Relaxed structures: P63/mmc MoS2(0001) on R-3m Bi2Se3(0001)

7 cells of MoS2(0001) on 4 of Bi2Se3(0001), with [1-540] along [1-210]; the film is strained by −1.2% and −1.2% in the plane and +1.1% along its normal. The learned potential PET-MAD placed the film on the substrate, for up to three pairs of terminations. DFT then relaxed up to 6 Å on each side of the interface, with the rest of the substrate held and the rest of the film rigid, and the same atoms of each slab alone.

The interface (24 Bi, 28 Mo, 56 S and 36 Se atoms), relaxed in r2SCAN+rVV10:
144
Lattice="8.2951 0 0 -4.1476 7.1838 0 0 0 64.8" pbc="T T F"
Se 0.008 0.007 6.712
Se 4.156 0.007 6.712
Se -2.066 3.599 6.712
Se 2.082 3.599 6.712
Bi 2.08 1.204 8.251
Bi 6.228 1.204 8.251
Bi 0.006 4.795 8.251
Bi 4.154 4.795 8.251
Se 0.005 2.398 10.187
Se 4.153 2.398 10.187
Se -2.069 5.99 10.187
Se 2.079 5.99 10.187
Bi 0 0 12.106
Bi 4.148 0 12.106
Bi -2.074 3.592 12.106
Bi 2.074 3.592 12.106
Se 2.074 1.197 13.665
Se 6.221 1.197 13.665
Se 0 4.789 13.665
Se 4.148 4.789 13.665
Se 0 2.395 16.412
Se 4.148 2.395 16.412
Se -2.074 5.986 16.412
Se 2.074 5.986 16.412
Bi 0 0 17.97
Bi 4.148 0 17.97
Bi -2.074 3.592 17.97
Bi 2.074 3.592 17.97
Se 2.074 1.197 19.906
Se 6.221 1.197 19.906
Se 0 4.789 19.906
Se 4.148 4.789 19.906
Bi 0 2.395 21.841
Bi 4.148 2.395 21.841
Bi -2.074 5.986 21.841
Bi 2.074 5.986 21.841
Se 0 0 23.4
Se 4.148 0 23.4
Se -2.074 3.592 23.4
Se 2.074 3.592 23.4
Se 2.074 1.197 26.147
Se 6.221 1.197 26.147
Se 0 4.789 26.147
Se 4.148 4.789 26.147
Bi 0 2.395 27.705
Bi 4.148 2.395 27.705
Bi -2.074 5.986 27.705
Bi 2.074 5.986 27.705
Se -2.07 3.596 29.627
Se 2.067 3.602 29.635
Se -0.021 7.182 29.63
Se 4.143 7.183 29.628
Bi 6.209 1.198 31.537
Bi 2.062 1.2 31.561
Bi -0.01 4.792 31.56
Bi 4.147 4.788 31.554
Se -0.039 2.389 33.096
Se 4.14 2.388 33.109
Se -2.086 6.006 33.109
Se 2.087 5.993 33.085
S 3.201 0.701 36.342
S 6.165 1.726 36.34
S 3.792 3.79 36.349
S -3.911 6.86 36.338
S 0.842 2.761 36.362
S -1.53 4.798 36.352
S 1.414 5.828 36.368
Mo 4.977 0.361 37.917
Mo -0.352 1.387 37.912
Mo 2.612 2.413 37.918
Mo 5.571 3.438 37.913
Mo 0.238 4.463 37.931
Mo 3.2 5.495 37.919
Mo -2.132 6.516 37.909
S 3.2 0.698 39.482
S 6.166 1.728 39.481
S 0.835 2.748 39.49
S 3.797 3.782 39.485
S -1.545 4.807 39.486
S 1.425 5.837 39.493
S -3.906 6.862 39.48
S 4.981 0.362 42.594
S -0.351 1.388 42.594
S 2.611 2.414 42.594
S 5.574 3.441 42.594
S 0.241 4.467 42.594
S 3.204 5.493 42.594
S -2.129 6.519 42.594
Mo 3.203 0.704 44.161
Mo 6.166 1.73 44.161
Mo 0.833 2.757 44.161
Mo 3.796 3.783 44.161
Mo -1.537 4.809 44.161
Mo 1.426 5.835 44.161
Mo -3.907 6.862 44.161
S 4.981 0.362 45.727
S -0.351 1.389 45.727
S 2.611 2.415 45.727
S 5.574 3.441 45.727
S 0.241 4.467 45.727
S 3.204 5.494 45.727
S -2.129 6.52 45.727
S 3.199 0.703 48.866
S 6.162 1.729 48.866
S 0.829 2.756 48.866
S 3.792 3.782 48.866
S -1.541 4.808 48.866
S 1.421 5.834 48.866
S -3.911 6.861 48.866
Mo 4.977 0.36 50.431
Mo -0.355 1.387 50.431
Mo 2.607 2.413 50.431
Mo 5.57 3.439 50.431
Mo 0.237 4.465 50.431
Mo 3.2 5.492 50.431
Mo -2.133 6.518 50.431
S 3.2 0.702 51.998
S 6.162 1.728 51.998
S 0.83 2.755 51.998
S 3.792 3.781 51.998
S -1.54 4.807 51.998
S 1.422 5.833 51.998
S -3.91 6.86 51.998
S 4.973 0.36 55.049
S -0.36 1.387 55.049
S 2.603 2.413 55.049
S 5.565 3.439 55.049
S 0.233 4.465 55.049
S 3.195 5.492 55.049
S -2.137 6.518 55.049
Mo 3.195 0.701 56.615
Mo 6.157 1.727 56.615
Mo 0.825 2.753 56.615
Mo 3.787 3.78 56.615
Mo -1.545 4.806 56.615
Mo 1.417 5.832 56.615
Mo -3.916 6.858 56.615
S 4.974 0.36 58.181
S -0.359 1.386 58.181
S 2.604 2.413 58.181
S 5.566 3.439 58.181
S 0.234 4.465 58.181
S 3.196 5.491 58.181
S -2.137 6.518 58.181

The strained slab of P63/mmc MoS2(0001) alone (28 Mo and 56 S atoms), relaxed in r2SCAN+rVV10:
84
Lattice="8.2951 0 0 -4.1476 7.1838 0 0 0 35.84" pbc="T T F"
S 3.203 0.704 7.037
S 6.166 1.731 7.037
S 0.834 2.756 7.037
S 3.796 3.782 7.037
S -1.537 4.809 7.037
S 1.425 5.836 7.037
S -3.907 6.862 7.036
Mo 4.98 0.362 8.602
Mo -0.353 1.387 8.602
Mo 2.609 2.414 8.602
Mo 5.572 3.44 8.602
Mo 0.24 4.466 8.602
Mo 3.202 5.493 8.602
Mo -2.13 6.519 8.602
S 3.202 0.705 10.167
S 6.165 1.732 10.167
S 0.832 2.758 10.167
S 3.794 3.784 10.166
S -1.538 4.811 10.167
S 1.424 5.837 10.166
S -3.908 6.863 10.167
S 4.978 0.361 13.217
S -0.355 1.387 13.217
S 2.608 2.413 13.217
S 5.57 3.439 13.217
S 0.238 4.466 13.217
S 3.2 5.492 13.217
S -2.132 6.518 13.217
Mo 3.2 0.703 14.784
Mo 6.162 1.729 14.784
Mo 0.83 2.755 14.784
Mo 3.792 3.781 14.784
Mo -1.54 4.808 14.784
Mo 1.422 5.834 14.784
Mo -3.91 6.86 14.784
S 4.978 0.361 16.35
S -0.355 1.387 16.35
S 2.608 2.413 16.35
S 5.57 3.44 16.35
S 0.238 4.466 16.35
S 3.2 5.492 16.35
S -2.132 6.519 16.35
S 3.196 0.702 19.489
S 6.158 1.728 19.489
S 0.825 2.754 19.489
S 3.788 3.78 19.489
S -1.545 4.807 19.489
S 1.418 5.833 19.489
S -3.915 6.859 19.489
Mo 4.974 0.359 21.054
Mo -0.359 1.385 21.054
Mo 2.604 2.412 21.054
Mo 5.566 3.438 21.054
Mo 0.234 4.464 21.054
Mo 3.196 5.49 21.054
Mo -2.136 6.517 21.054
S 3.196 0.701 22.621
S 6.159 1.727 22.621
S 0.826 2.753 22.621
S 3.789 3.78 22.621
S -1.544 4.806 22.621
S 1.419 5.832 22.621
S -3.914 6.858 22.621
S 4.969 0.359 25.672
S -0.363 1.385 25.672
S 2.599 2.412 25.672
S 5.562 3.438 25.672
S 0.229 4.464 25.672
S 3.192 5.49 25.672
S -2.141 6.517 25.672
Mo 3.191 0.7 27.238
Mo 6.154 1.726 27.238
Mo 0.821 2.752 27.238
Mo 3.784 3.778 27.238
Mo -1.549 4.805 27.238
Mo 1.414 5.831 27.238
Mo -3.919 6.857 27.238
S 4.97 0.359 28.804
S -0.362 1.385 28.804
S 2.6 2.411 28.804
S 5.562 3.437 28.804
S 0.23 4.464 28.804
S 3.193 5.49 28.804
S -2.14 6.516 28.804
